Relaxed structures: P-6m2 TaN(11-20) on P63/mmc Ru(0001)

6 cells of TaN(11-20) on 13 of Ru(0001), with [1-103] along [7-5-20]; the film is strained by −2.5% and −4.1% in the plane and +1.7% along its normal. The learned potential PET-MAD placed the film on the substrate, for up to three pairs of terminations. DFT then relaxed up to 6 Å on each side of the interface, with the rest of the substrate held and the rest of the film rigid, and the same atoms of each slab alone.

The interface (48 N, 78 Ru and 48 Ta atoms), relaxed in r2SCAN+rVV10:
174
Lattice="-2.6992 9.3502 0 -6.7479 -7.0126 0 0 0 38.4" pbc="T T F"
Ru -6.747 -5.455 7.671
Ru -5.397 -3.118 7.671
Ru -6.747 -0.78 7.671
Ru -4.048 -0.78 7.671
Ru -1.349 -0.78 7.671
Ru -8.097 1.557 7.671
Ru -5.397 1.557 7.671
Ru -2.698 1.557 7.671
Ru -6.747 3.895 7.671
Ru -4.048 3.895 7.671
Ru -1.349 3.895 7.671
Ru -5.397 6.232 7.671
Ru -2.698 6.232 7.671
Ru -6.748 -3.896 9.723
Ru -4.049 -3.896 9.723
Ru -8.097 -1.558 9.723
Ru -5.398 -1.558 9.723
Ru -2.699 -1.558 9.723
Ru -6.748 0.78 9.723
Ru -4.049 0.78 9.723
Ru -1.349 0.78 9.723
Ru -8.097 3.117 9.723
Ru -5.398 3.117 9.723
Ru -2.699 3.117 9.723
Ru -4.049 5.455 9.723
Ru -2.699 7.792 9.723
Ru -6.749 -5.455 11.875
Ru -5.399 -3.118 11.875
Ru -6.749 -0.78 11.875
Ru -4.049 -0.78 11.875
Ru -1.35 -0.78 11.875
Ru -8.098 1.557 11.875
Ru -5.399 1.557 11.875
Ru -2.7 1.557 11.875
Ru -6.749 3.895 11.875
Ru -4.049 3.895 11.875
Ru -1.35 3.895 11.875
Ru -5.399 6.232 11.875
Ru -2.7 6.232 11.875
Ru -6.753 -3.894 14.012
Ru -4.039 -3.887 14.035
Ru -8.098 -1.55 13.992
Ru -2.727 -1.576 14.026
Ru -5.394 -1.538 14.023
Ru -6.743 0.803 14.041
Ru -4.066 0.771 14.017
Ru -1.345 0.78 13.997
Ru -8.111 3.129 14.015
Ru -5.406 3.114 14.022
Ru -2.699 3.128 14.01
Ru -4.063 5.454 14.031
Ru -2.694 7.789 13.998
Ru -6.743 -5.411 16.12
Ru -5.442 -3.14 16.101
Ru -1.369 -0.853 16.068
Ru -6.804 -0.746 16.119
Ru -5.365 1.527 16.147
Ru -2.731 1.514 16.06
Ru -6.76 3.861 16.135
Ru -1.297 3.902 16.074
Ru -2.677 6.2 16.102
Ru -3.982 -0.744 16.223
Ru -8.121 1.577 16.167
Ru -4.066 3.871 16.16
Ru -5.389 6.233 16.209
Ru -5.47 -1.564 18.093
Ru -1.382 0.658 18.059
Ru -2.63 3.006 18.078
Ru -4.139 -3.901 18.166
Ru -8.061 -1.585 18.216
Ru -8.186 3.268 18.24
Ru -2.723 7.68 18.153
Ru -6.757 1.056 18.303
Ru -5.314 3.141 18.261
Ru -3.9 5.393 18.289
Ru -2.608 -1.639 18.447
Ru -6.789 -3.838 18.877
Ru -4.069 0.7 18.867
Ta -4.842 -2.314 20.417
Ta -6.915 -0.416 20.391
Ta -1.529 1.247 20.439
Ta -8.933 1.615 20.403
Ta -3.549 3.171 20.433
Ta -5.586 5.066 20.428
N -6.146 -5.659 20.476
N -2.789 -2.155 20.522
N -6.863 1.668 20.474
N -1.397 3.295 20.53
N -3.516 5.245 20.485
N -4.815 -0.213 20.564
Ta -6.578 -4.089 21.886
N -4.445 -3.909 21.905
N -6.457 -1.946 21.9
Ta -3.218 -0.568 21.872
N -1.075 -0.366 21.873
N -8.501 0.005 21.867
Ta -5.258 1.355 21.856
N -3.104 1.589 21.936
Ta -7.279 3.294 21.874
N -5.149 3.502 21.902
Ta -1.872 4.875 21.855
Ta -3.902 6.815 21.857
N -6.125 -5.633 23.392
Ta -4.896 -2.331 23.397
N -2.749 -2.118 23.384
Ta -6.927 -0.39 23.389
N -4.774 -0.174 23.389
Ta -1.527 1.177 23.406
Ta -8.953 1.559 23.388
N -6.803 1.763 23.382
Ta -3.553 3.126 23.396
N -1.396 3.334 23.39
Ta -5.577 5.068 23.392
N -3.426 5.282 23.379
Ta -6.586 -4.085 24.881
N -4.441 -3.882 24.887
N -6.464 -1.932 24.886
Ta -3.214 -0.579 24.878
N -1.065 -0.375 24.885
N -8.49 0.016 24.881
Ta -5.239 1.367 24.875
N -3.092 1.575 24.89
Ta -7.263 3.313 24.878
N -5.117 3.519 24.886
Ta -1.864 4.876 24.874
Ta -3.888 6.823 24.874
N -6.131 -5.636 26.378
Ta -4.898 -2.33 26.383
N -2.757 -2.13 26.378
Ta -6.922 -0.382 26.383
N -4.781 -0.182 26.378
Ta -1.524 1.176 26.383
Ta -8.947 1.566 26.383
N -6.805 1.766 26.378
Ta -3.548 3.124 26.383
N -1.407 3.325 26.378
Ta -5.572 5.072 26.383
N -3.431 5.273 26.378
Ta -6.58 -4.08 27.86
N -4.439 -3.877 27.852
N -6.463 -1.929 27.852
Ta -3.206 -0.573 27.86
N -1.065 -0.371 27.852
N -8.487 0.019 27.852
Ta -5.231 1.375 27.86
N -3.089 1.577 27.852
Ta -7.255 3.323 27.86
N -5.113 3.525 27.852
Ta -1.857 4.881 27.86
Ta -3.881 6.829 27.86
N -6.12 -5.625 29.375
Ta -4.905 -2.338 29.38
N -2.746 -2.119 29.375
Ta -6.929 -0.39 29.38
N -4.77 -0.171 29.375
Ta -1.531 1.168 29.38
Ta -8.954 1.558 29.38
N -6.795 1.777 29.375
Ta -3.555 3.116 29.38
N -1.396 3.335 29.375
Ta -5.58 5.064 29.38
N -3.421 5.283 29.375
N -4.475 -3.917 30.723
N -6.499 -1.969 30.723
N -1.101 -0.411 30.723
N -8.523 -0.021 30.723
N -3.125 1.537 30.723
N -5.149 3.485 30.723
Ta -6.52 -4.011 30.786
Ta -3.146 -0.505 30.786
Ta -5.171 1.443 30.786
Ta -7.195 3.391 30.786
Ta -1.797 4.95 30.786
Ta -3.821 6.898 30.786

The strained slab of P-6m2 TaN(11-20) alone (48 N and 48 Ta atoms), relaxed in r2SCAN+rVV10:
96
Lattice="-2.6992 9.3502 0 -6.7479 -7.0126 0 0 0 24" pbc="T T F"
Ta -4.885 -2.326 6.822
Ta -6.909 -0.379 6.822
Ta -1.51 1.18 6.822
Ta -8.933 1.569 6.822
Ta -3.535 3.128 6.822
Ta -5.559 5.076 6.822
N -6.221 -5.744 6.888
N -2.847 -2.238 6.888
N -4.871 -0.29 6.888
N -6.896 1.658 6.888
N -1.498 3.216 6.888
N -3.522 5.165 6.888
Ta -6.634 -4.146 8.245
N -4.49 -3.941 8.248
N -6.514 -1.993 8.248
Ta -3.26 -0.64 8.245
N -1.116 -0.435 8.248
N -8.538 -0.045 8.248
Ta -5.284 1.308 8.245
N -3.14 1.514 8.248
Ta -7.309 3.256 8.245
N -5.165 3.461 8.248
Ta -1.91 4.814 8.245
Ta -3.935 6.762 8.245
N -6.161 -5.677 9.758
Ta -4.938 -2.383 9.753
N -2.787 -2.171 9.758
Ta -6.963 -0.435 9.753
N -4.811 -0.223 9.758
Ta -1.564 1.124 9.753
Ta -8.987 1.513 9.753
N -6.836 1.725 9.758
Ta -3.589 3.072 9.753
N -1.437 3.283 9.758
Ta -5.613 5.02 9.753
N -3.462 5.231 9.758
Ta -6.623 -4.132 11.243
N -4.477 -3.927 11.25
N -6.501 -1.979 11.25
Ta -3.249 -0.625 11.243
N -1.103 -0.421 11.25
N -8.525 -0.031 11.25
Ta -5.273 1.323 11.243
N -3.127 1.527 11.25
Ta -7.298 3.27 11.243
N -5.151 3.475 11.25
Ta -1.899 4.829 11.243
Ta -3.924 6.777 11.243
N -6.167 -5.683 12.743
Ta -4.934 -2.378 12.747
N -2.793 -2.177 12.743
Ta -6.959 -0.43 12.747
N -4.818 -0.229 12.743
Ta -1.56 1.128 12.747
Ta -8.983 1.518 12.747
N -6.842 1.719 12.743
Ta -3.585 3.076 12.747
N -1.444 3.277 12.743
Ta -5.609 5.024 12.747
N -3.468 5.225 12.743
Ta -6.617 -4.127 14.224
N -4.475 -3.925 14.216
N -6.5 -1.977 14.216
Ta -3.243 -0.621 14.224
N -1.101 -0.418 14.216
N -8.524 -0.029 14.216
Ta -5.267 1.327 14.224
N -3.126 1.53 14.216
Ta -7.292 3.275 14.224
N -5.15 3.477 14.216
Ta -1.893 4.833 14.224
Ta -3.918 6.781 14.224
N -6.157 -5.673 15.739
Ta -4.941 -2.386 15.745
N -2.783 -2.167 15.739
Ta -6.966 -0.438 15.745
N -4.807 -0.219 15.739
Ta -1.568 1.12 15.745
Ta -8.99 1.51 15.745
N -6.831 1.729 15.739
Ta -3.592 3.068 15.745
N -1.433 3.288 15.739
Ta -5.616 5.016 15.745
N -3.457 5.236 15.739
N -4.511 -3.965 17.088
N -6.536 -2.017 17.088
N -1.137 -0.459 17.088
N -8.56 -0.069 17.088
N -3.162 1.489 17.088
N -5.186 3.437 17.088
Ta -6.557 -4.059 17.151
Ta -3.183 -0.552 17.151
Ta -5.207 1.396 17.151
Ta -7.232 3.344 17.151
Ta -1.834 4.902 17.151
Ta -3.858 6.85 17.151
